Relaxed crystal structures

YP (Fm-3m), relaxed in PBE:
{"group": "Fm-3m", "cell": {"a": 5.67}, "sites": [["Y", "4a", 0, 0, 0], ["P", "4b", 0.5, 0.5, 0.5]]}

YPtBi (F-43m), relaxed in PBE:
{"group": "F-43m", "cell": {"a": 6.747}, "sites": [["Y", "4a", 0, 0, 0], ["Bi", "4b", 0.5, 0.5, 0.5], ["Pt", "4c", 0.25, 0.25, 0.25]]}

YPtAs (P63/mmc), relaxed in PBE:
{"group": "P6_3/mmc", "cell": {"a": 4.299, "c": 15.33}, "sites": [["Y", "2a", 0, 0, 0], ["Y", "2b", 0, 0, 0.25], ["Pt", "4f", "1/3", "2/3", 0.1356], ["As", "4f", "2/3", "1/3", 0.1163]]}

Y2Pt2BiSb (P-4m2), relaxed in PBE:
{"group": "P-4m2", "cell": {"a": 4.724, "c": 6.684}, "sites": [["Sb", "1a", 0, 0, 0], ["Bi", "1c", 0.5, 0.5, 0.5], ["Y", "1b", 0.5, 0.5, 0], ["Y", "1d", 0, 0, 0.5], ["Pt", "2g", 0, 0.5, 0.2412]]}

Y3Pt3BiSb2 (I-4m2), relaxed in PBE:
{"group": "I-4m2", "cell": {"a": 4.71, "c": 19.99}, "sites": [["Bi", "2a", 0, 0, 0], ["Sb", "4e", 0, 0, 0.3333], ["Y", "2b", 0, 0, 0.5], ["Y", "4e", 0, 0, 0.1684], ["Pt", "4f", 0, 0.5, 0.0869], ["Pt", "2d", 0, 0.5, 0.75]]}

Y2Pt2SbAs (P-4m2), relaxed in PBE:
{"group": "P-4m2", "cell": {"a": 4.617, "c": 6.528}, "sites": [["As", "1a", 0, 0, 0], ["Sb", "1c", 0.5, 0.5, 0.5], ["Y", "1b", 0.5, 0.5, 0], ["Y", "1d", 0, 0, 0.5], ["Pt", "2g", 0, 0.5, 0.2478]]}
